Relaxed structures: amorphous Si68Zr20Al7Sr5 oxide

A learned potential made each cell by melting and quenching, and DFT then relaxed it at 0 K.

A cell of the glass, with its volume free (Al2O65Si23Sr2Zr7), relaxed in r2SCAN+rVV10:
99
Lattice="11.1656 0 0 0 11.1656 0 0 0 11.1656" pbc="T T T"
Si 2.4 7.205 0.045
O 10.329 9.454 0.042
O 5.453 0.104 0.565
O 3.845 3.589 0.561
Zr 6.152 6.754 0.64
O 7.826 10.066 0.712
O 2.814 0.133 0.81
O 0.628 3.826 0.8
O 1.106 7.757 0.817
O 3.766 7.098 0.947
Si 6.219 9.885 0.924
Al 3.476 5.259 1.327
Si 11.137 8.794 1.296
Zr 5.849 3.18 1.445
O 0.688 1.325 1.685
O 5.288 5.194 1.711
Si 1.701 0.12 1.966
Si 0.285 2.842 1.989
O 9.829 2.816 2.083
O 9.423 5.481 2.149
O 7.438 7.196 2.148
O 0.803 9.949 2.072
O 10.037 8.07 2.241
O 5.718 9.432 2.368
O 7.402 3.787 2.504
Si 8.974 4.028 2.688
Si 8.954 6.957 2.709
O 2.722 5.1 2.865
O 5.314 2.05 3.006
O 2.362 0.396 3.415
O 0.942 3.259 3.464
Si 1.59 4.761 3.929
O 0.322 5.757 4.018
Si 5.679 9.321 3.992
O 9.192 3.91 4.313
O 8.811 6.814 4.322
Sr 6.351 5.879 4.443
O 7.155 9.956 4.406
O 5.399 7.893 4.549
O 4.521 10.377 4.486
Si 5.353 2.124 4.624
Si 3.288 0.186 4.719
O 8.901 0.967 4.794
O 6.038 3.501 5.147
O 3.911 1.636 5.168
Si 7.707 11.149 5.299
O 6.526 1.172 5.355
Sr 0.11 1.572 5.52
O 2.25 4.724 5.456
Zr 10.179 5.792 5.527
Zr 8.044 2.839 5.577
O 2.194 10.881 5.834
O 11.057 4.078 6.248
O 8.2 4.803 6.417
O 0.187 6.896 6.622
Si 1.415 4.248 6.81
O 7.973 10.686 6.822
O 9.16 2.246 7.097
O 1.889 2.732 7.082
O 3.398 9.038 7.42
Si 2.263 10.226 7.37
O 5.975 5.404 7.544
O 0.974 9.28 7.609
Zr 1.799 7.428 7.718
O 3.76 6.593 7.787
Si 7.475 4.883 7.871
O 1.496 5.21 8.158
O 2.518 0.297 8.327
O 11.152 1.183 8.289
O 6.218 9.361 8.277
Si 7.337 10.518 8.305
Al 1.629 1.736 8.483
Si 9.917 2.176 8.544
O 7.229 3.41 8.516
Si 4.724 5.573 8.572
O 8.364 5.947 8.678
O 6.681 0.784 8.796
O 10.496 3.591 9.034
O 4.241 4.123 9.134
Zr 4.628 8.516 9.063
O 8.546 10.094 9.308
Si 7.305 2.108 9.529
O 8.874 1.738 9.708
O 2.447 7.807 9.716
O 1.986 2.889 9.803
O 5.241 6.524 9.808
O 3.918 10.081 9.973
O 4.141 1.596 10.126
Si 3.554 3.094 10.197
Zr 0.555 4.639 10.157
Si 8.713 6.253 10.241
O 10.284 5.999 10.464
O 8.357 7.812 10.591
Si 8.781 9.386 10.735
Si 4.04 0.181 10.914
O 6.643 2.533 10.93
O 7.555 5.48 11.084
O 2.263 5.571 11.06
O 5.797 8.675 11.076

A cell of the glass, with its volume free (Al2O65Si23Sr2Zr7), relaxed in r2SCAN+rVV10:
99
Lattice="11.2081 0 0 0 11.2081 0 0 0 11.2081" pbc="T T T"
Sr 8.789 4.987 0.04
O 1.708 1.09 0.178
O 6.724 9.02 0.387
Si 9.408 1.7 0.502
O 1.179 7.125 0.723
O 4.655 7.349 0.856
Si 8.133 8.36 0.907
O 10.573 0.86 1.236
O 8.411 2.507 1.505
O 5.815 2.869 1.507
O 9.29 9.264 1.545
Si 0.935 0.874 1.591
O 7.683 7.279 2.054
O 1.475 10.621 2.093
O 7.424 4.786 2.213
Si 7.146 3.159 2.317
Si 1.338 6.603 2.268
O 2.883 6.112 2.418
Si 4.161 7.125 2.394
O 1.297 2.024 2.638
O 0.335 5.345 2.599
Si 6.99 6.173 2.979
O 3.668 8.533 3.02
O 5.392 6.346 3.111
Al 9.107 9.924 3.145
O 7.429 10.349 3.099
O 1.023 7.83 3.254
O 9.92 0.151 3.689
Zr 2.021 9.506 3.714
O 7.172 2.815 3.882
Si 0.159 4.676 4.083
Si 1.709 2.216 4.196
O 9.982 3.855 4.228
O 5.352 0.166 4.264
O 3.259 1.833 4.402
Si 6.544 10.306 4.404
O 1.442 3.773 4.489
O 7.619 6.192 4.472
O 9.296 8.706 4.582
O 6.16 8.754 4.764
O 0.316 9.952 4.939
Si 10.693 0.287 5.094
Si 4.031 0.579 5.096
O 0.763 1.295 5.134
O 3.054 10.521 5.142
O 0.174 5.873 5.156
Zr 8.446 3.209 5.302
Zr 7.59 7.777 5.674
O 7.498 10.554 5.745
O 9.477 1.474 5.805
Si 10.332 9.01 5.893
O 9.952 10.601 6.43
O 4.597 1.151 6.526
O 7.254 1.731 6.472
O 0.396 8.097 6.461
Si 8.39 0.409 6.601
Si 0.576 6.502 6.561
O 8.299 4.746 6.657
O 5.807 3.697 6.857
O 9.167 8.232 7.007
Si 5.782 2.113 7.103
O 2.015 6.053 7.111
O 6.31 7.107 7.236
O 10.606 6.026 7.595
Si 9.41 4.942 7.847
O 3.753 7.778 8.006
O 5.678 9.618 8.043
O 8.214 0.26 8.199
O 9.977 3.495 8.154
Zr 6.326 5.088 8.213
Si 5.352 8.063 8.196
Si 3.097 6.297 8.31
O 4.359 5.315 8.382
O 5.683 1.756 8.673
O 8.45 5.812 8.85
O 10.633 0.761 9.142
Zr 9.703 7.691 9.149
Zr 4.892 11.072 9.25
O 2.965 0.48 9.313
Al 10.866 2.497 9.274
O 1.361 2.711 9.265
Si 9.25 11.192 9.42
O 9.436 9.609 9.544
O 0.48 8.088 9.609
O 2.309 6.225 9.731
O 5.787 7.471 9.68
O 6.645 4.097 9.901
Si 2.407 1.839 10.08
O 10.786 5.827 10.209
Si 0.9 6.688 10.381
O 4.277 9.442 10.497
O 3.625 2.77 10.573
Sr 1.832 9.81 10.712
O 8.578 0.671 10.764
Zr 5.549 2.553 10.765
O 10.069 2.882 10.819
O 5.616 0.586 10.88
O 8.709 7.446 10.902
Si 5.361 8.351 11.023

A cell of the glass, with its volume free (Al2O66Si24SrZr7), relaxed in r2SCAN+rVV10:
100
Lattice="11.1675 0 0 0 11.1675 0 0 0 11.1675" pbc="T T T"
Al 7.157 4.134 0.179
Si 2.683 2.508 0.37
O 6.507 9.749 0.45
Si 0.426 4.374 0.709
O 10.127 10.045 1.009
O 3.361 1.232 1.103
Zr 4.606 8.644 1.098
Si 0.504 9.386 1.089
O 1.603 10.558 1.064
O 1.604 3.352 1.209
Si 7.489 7.068 1.179
O 7.783 5.433 1.301
Sr 5.769 0.747 1.393
O 6.692 3.141 1.56
O 5.961 7.311 1.616
O 2.926 7.847 1.868
O 10.762 4.944 2.001
O 8.559 7.935 1.996
O 0.53 8.652 2.547
Al 7.195 4.347 2.739
O 4.833 9.941 2.735
Zr 9.093 9.65 2.992
Si 1.895 7.815 3.081
O 10.117 0.199 3.383
Si 11.063 5.575 3.429
O 1.31 6.314 3.42
O 5.956 5.286 3.471
O 7.26 10.178 3.451
O 8.47 3.845 3.795
O 0.945 1.998 4.003
Si 5.819 9.571 3.964
O 9.94 6.487 4.134
O 5.837 7.969 4.275
Si 10.906 0.983 4.516
O 11.023 4.271 4.531
O 2.526 8.33 4.462
O 2.503 4.143 4.628
Si 5.771 6.389 4.605
O 9.6 8.961 4.752
Si 1.203 3.261 4.968
Si 9.431 3.604 5.029
O 4.234 6.143 5.242
O 9.855 2.058 5.257
Si 10.042 7.569 5.345
O 5.445 10.303 5.351
O 0.528 11.135 5.52
O 3.226 0.484 5.671
O 6.936 6.105 5.684
Si 3.323 4.893 5.828
O 0.37 7.512 6.145
Si 4.695 0.161 6.341
O 9.052 4.517 6.307
Zr 2.715 7.722 6.357
Si 1.892 11.06 6.408
O 5.534 1.538 6.452
O 1.009 3.029 6.518
O 4.19 3.773 6.524
O 6.778 3.71 6.82
Si 7.585 5.118 6.797
O 2.345 5.725 6.826
O 9.283 7.194 6.754
O 2.286 9.569 6.913
Si 5.42 2.96 7.17
Si 10.684 7.263 7.63
O 4.408 7.735 7.606
O 1.687 0.683 7.771
O 4.577 10.772 7.84
O 7.289 5.866 8.189
Zr 0.917 2.322 8.418
O 11.149 5.954 8.389
O 10.794 8.621 8.464
O 10.145 2.244 8.812
O 5.103 2.954 8.774
O 2.01 7.924 8.808
O 4.007 5.454 9.039
O 6.271 8.868 9.031
Zr 3.907 9.289 8.963
O 1.952 3.819 9.11
Zr 5.742 6.814 9.068
Zr 1.821 5.787 9.21
Si 0.821 9.147 9.49
O 2.178 10.147 9.736
Si 4.63 4.145 9.781
O 11.061 10.602 9.818
O 8.549 9.902 10.005
Si 9.489 2.538 10.247
O 8.089 3.284 10.21
Si 7.207 9.094 10.337
O 2.011 1.48 10.386
O 5.912 4.949 10.423
O 4.427 7.794 10.401
O 7.503 7.465 10.712
Si 9.738 10.743 10.679
O 9.29 1.089 11.016
O 3.863 3.485 11.028
O 0.628 8.415 10.981
O 4.104 10.418 10.999
Si 2.624 0.019 11.11
O 10.553 3.462 11.062
O 1.104 5.572 11.057

A cell of the glass, with its volume free (Al4O66Si23Sr2Zr6), relaxed in r2SCAN+rVV10:
101
Lattice="11.2363 0 0 0 11.2363 0 0 0 11.2363" pbc="T T T"
Si 6.522 4.123 0.147
O 6.287 5.748 0.121
Si 9.376 7.104 0.442
Al 3.951 9.093 0.36
O 8.002 3.715 0.497
Si 3.672 3.808 0.532
Si 4.851 6.434 0.488
O 2.25 8.594 0.491
Zr 10.02 3.847 0.646
O 0.115 10.053 0.716
O 5.231 3.454 0.904
O 10.913 7.191 0.931
O 8.718 10.587 1.141
O 10.123 2.05 1.266
Si 1.199 9.2 1.548
Zr 0.191 0.671 1.693
O 8.507 6.503 1.653
O 2.82 3.758 1.887
O 4.664 6.792 2.024
O 4.359 9.571 1.989
O 10.746 4.715 2.328
O 1.996 10.528 2.255
Al 0.232 6.601 2.504
O 1.863 6.084 2.734
Si 8.68 10.36 2.755
O 4.307 0.777 2.912
O 0.623 8.46 2.932
Si 3.526 10.606 2.885
O 1.159 1.484 3.249
Si 2.55 4.721 3.177
O 8.407 8.828 3.224
O 10.235 10.67 3.244
O 7.609 0.132 3.336
O 6.737 2.769 3.439
Si 4.857 6.432 3.586
Zr 8.319 6.885 3.666
O 6.383 5.896 3.759
O 3.979 5.096 3.908
O 10.338 6.394 3.883
Zr 5.963 0.966 4.006
Si 10.166 4.633 4.028
O 8.532 4.735 4.014
O 10.457 2.989 4.106
O 1.682 3.891 4.237
Al 11.084 9.465 4.304
Si 0.757 2.555 4.366
O 4.635 7.685 4.534
O 3.37 10.225 4.5
Zr 6.742 4.065 4.797
O 0.928 10.425 5.226
O 5.862 10.644 5.366
O 5.363 2.388 5.457
O 10.315 8.581 5.6
O 10.487 4.772 5.739
O 7.915 6.913 5.729
Si 2.366 10.45 5.834
O 0.914 2.14 5.925
Zr 4.854 9.11 5.898
O 8.188 3.272 6.335
O 2.698 0.536 6.744
O 5.457 4.564 6.68
O 8.309 0.412 6.827
Si 4.732 3.111 6.752
Si 9.737 3.92 6.839
O 3.035 9.288 6.767
O 3.118 3.171 6.866
Si 2.023 1.979 7.071
Si 7.494 7.592 7.087
O 5.918 7.903 7.202
Si 10.196 8.713 7.198
Si 8.556 1.892 7.309
O 10.09 2.426 7.432
O 8.424 8.959 7.375
O 5.162 2.213 8.026
O 10.241 7.276 8.042
O 11.024 9.789 7.973
Al 7.844 10.532 8.099
O 9.536 4.751 8.197
O 7.746 6.63 8.419
O 6.121 10.476 8.468
O 1.515 1.971 8.63
O 7.75 2.073 8.701
Sr 5.297 5.98 8.714
Si 9.303 6.208 8.801
Si 6.23 2.251 9.208
Sr 1.321 10.314 9.65
O 8.636 10.654 9.651
O 6.181 3.777 9.796
Si 5.594 10.765 9.982
Si 1.438 2.457 10.219
O 5.827 1.133 10.287
O 4.064 10.334 10.328
O 9.447 5.991 10.415
O 0.299 3.566 10.542
O 2.959 2.972 10.589
O 4.71 7.716 10.791
O 8.722 8.387 10.967
O 6.541 9.937 11.04
Si 8.185 9.925 11.006
O 1.167 1.127 11.11
O 3.755 5.345 11.169

A cell of the glass, with its volume free (Al2O65Si23Sr2Zr7), relaxed in r2SCAN+rVV10:
99
Lattice="11.069 0 0 0 11.069 0 0 0 11.069" pbc="T T T"
O 8.057 0.481 0.192
O 3.333 10.89 0.166
Si 10.083 5.225 0.273
O 6.198 9.646 0.305
O 6.557 3.686 0.369
Si 6.311 5.304 0.426
O 0.697 10.951 0.646
Zr 3.447 1.649 0.947
O 2.617 3.566 0.895
O 9.779 6.734 0.969
Si 6.809 10.972 1.017
O 4.879 5.642 1.054
O 5.821 1.208 1.215
O 9.827 4.162 1.442
O 7.353 5.869 1.544
O 2.109 6.177 1.467
Si 6.277 2.777 1.705
O 9.819 9.938 1.899
Si 8.582 6.731 2.072
Si 0.194 10.652 2.144
Zr 3.478 4.812 2.219
O 4.793 3.127 2.253
O 8.002 8.171 2.508
O 7.345 10.641 2.521
O 7.479 2.969 2.74
O 2.977 0.901 2.812
Si 8.566 9.644 2.846
O 0.108 0.964 2.977
O 1.003 9.585 3.096
Sr 0.692 6.898 3.256
Zr 9.221 3.881 3.398
O 9.153 6.106 3.448
O 0.331 4.427 3.739
O 3.112 6.311 3.765
O 4.689 10.238 3.835
Si 3.675 0.426 4.145
O 3.024 3.738 4.156
O 9.134 9.669 4.381
O 9.625 2.268 4.495
Si 10.949 1.38 4.564
O 5.163 7.702 4.611
Si 1.48 3.815 4.686
Al 1.008 9.877 4.835
Si 4.081 6.515 5.007
Si 5.306 9.281 4.967
O 4.377 1.509 5.076
O 1.111 2.295 5.122
O 6.885 9.337 5.147
O 8.301 4.533 5.26
Sr 7.424 6.73 5.275
O 2.613 10.676 5.3
O 11.008 0.019 5.429
O 5.059 5.262 5.386
O 1.08 8.25 5.485
Si 8.266 9.978 5.741
Zr 4.464 3.336 5.906
O 1.666 4.798 5.989
O 8.082 0.376 6.241
O 3.338 7.088 6.32
O 4.686 9.657 6.409
Si 8.916 4.443 6.753
O 10.3 5.284 6.814
Si 1.949 7.761 6.777
Si 3.296 10.359 6.847
O 6.136 2.477 6.925
O 8.632 8.871 6.907
Al 7.803 1.819 7.138
O 9.074 2.959 7.245
Si 0.767 5.163 7.305
O 2.359 9.182 7.537
O 3.723 3.268 7.72
O 7.876 5.382 7.688
O 1.168 6.715 7.71
O 3.513 0.532 7.786
O 1.042 4.053 8.403
Si 8.308 8.836 8.535
Zr 5.067 1.654 8.583
O 7.644 1.401 8.841
O 6.718 8.786 8.806
O 8.818 7.402 9.082
Si 8.102 5.939 9.222
O 8.953 10.137 9.218
O 1.077 10.732 9.217
O 5.573 11.027 9.351
O 4.254 8.737 9.64
Zr 2.546 3.667 9.665
Si 8.682 0.589 9.78
Si 5.644 9.496 9.814
O 10.138 1.271 9.974
O 2.896 5.589 10.009
O 6.685 5.952 10.038
O 9.101 4.996 10.063
Zr 2.474 9.56 10.07
O 4.271 2.481 10.189
Si 0.566 0.745 10.286
O 1.624 1.95 10.458
O 0.487 5.381 10.722
O 1.567 7.904 10.673
Si 1.808 6.335 10.955

A cell of the glass, with its volume free (Al2O65Si23Sr2Zr7), relaxed in r2SCAN+rVV10:
99
Lattice="11.3773 0 0 0 11.3773 0 0 0 11.3773" pbc="T T T"
Si 4.966 1.765 0.142
Si 1.431 8.407 0.071
O 3.054 8.702 0.094
O 10.359 11.241 0.123
O 1.415 0.884 0.207
O 5.1 0.175 0.262
Si 9.089 0.846 0.291
O 3.599 2.306 0.777
Si 6.95 3.94 0.861
O 5.653 4.849 0.973
Si 4.402 5.861 0.958
O 6.287 2.366 1.054
Si 2.148 1.789 1.334
O 3.098 5.153 1.551
O 0.926 8.287 1.619
O 1.39 3.185 1.734
O 8.643 0.9 1.84
O 4.765 7.158 1.875
Sr 4.08 10.184 1.985
O 7.988 4.103 2.081
Al 7.017 1.141 2.315
Si 1.919 4.54 2.495
O 2.453 0.819 2.606
O 0.796 5.735 2.574
O 7.286 7.273 2.639
Si 0.309 7.269 2.733
O 10.071 7.408 2.74
O 6.136 11.193 2.925
Si 5.741 7.377 3.153
Si 8.642 7.548 3.549
Si 7.965 3.591 3.61
O 7.107 2.211 3.691
O 5.392 8.875 3.665
O 8.522 9.168 3.93
O 2.463 4.112 3.966
O 0.909 7.975 4.126
O 9.462 3.419 4.191
O 0.327 2.058 4.267
O 5.285 6.376 4.306
Zr 6.801 10.068 4.506
Zr 2.266 1.422 4.627
O 7.025 4.455 4.573
O 4.311 1.755 4.798
O 8.581 6.563 4.77
Sr 10.922 10.165 4.914
Si 10.36 2.347 5.019
O 9.526 0.906 5.201
O 1.633 11.239 5.451
Zr 5.856 2.614 5.56
O 1.047 5.784 5.568
O 6.969 0.492 5.716
Si 0.86 7.356 5.661
O 4.614 4.416 5.842
Al 8 5.288 5.915
Si 5.273 5.942 5.867
Zr 2.55 4.553 5.983
O 10.747 7.811 6.123
O 6.626 9.003 6.217
Si 8.447 0.439 6.38
O 1.978 2.737 6.382
O 4.021 6.759 6.509
O 10.507 2.774 6.63
O 7.873 3.458 6.578
O 8.868 10.246 6.551
O 6.599 6.006 6.701
O 1.883 8.054 6.718
O 9.494 5.419 6.843
Si 9.929 6.889 7.257
Si 7.824 9.114 7.289
O 5.352 2.325 7.429
Si 9.06 2.898 7.495
Si 2.925 7.17 7.637
O 8.66 7.8 7.598
O 8.675 1.3 7.71
O 2.272 5.726 8.026
Zr 1.234 1.968 8.197
O 10.95 6.757 8.491
O 3.071 1.574 8.676
Si 4.686 1.579 8.665
O 7.447 9.746 8.688
O 5.203 0.055 8.768
O 9.348 3.526 8.91
O 3.516 8.017 8.88
O 0.978 3.577 9.148
O 0.323 0.487 9.221
Zr 0.554 5.515 9.6
O 5.187 2.352 10.044
Zr 6.349 10.555 10.074
Si 4.109 7.989 10.401
Si 9.332 3.74 10.508
O 5.45 8.823 10.632
O 1.251 6.986 10.747
O 0.855 9.731 10.745
Si 0.395 11.294 10.726
O 7.82 0.315 10.825
O 10.432 4.869 10.8
O 4.207 6.419 10.832
O 7.782 4.151 10.896
O 9.613 2.323 11.222
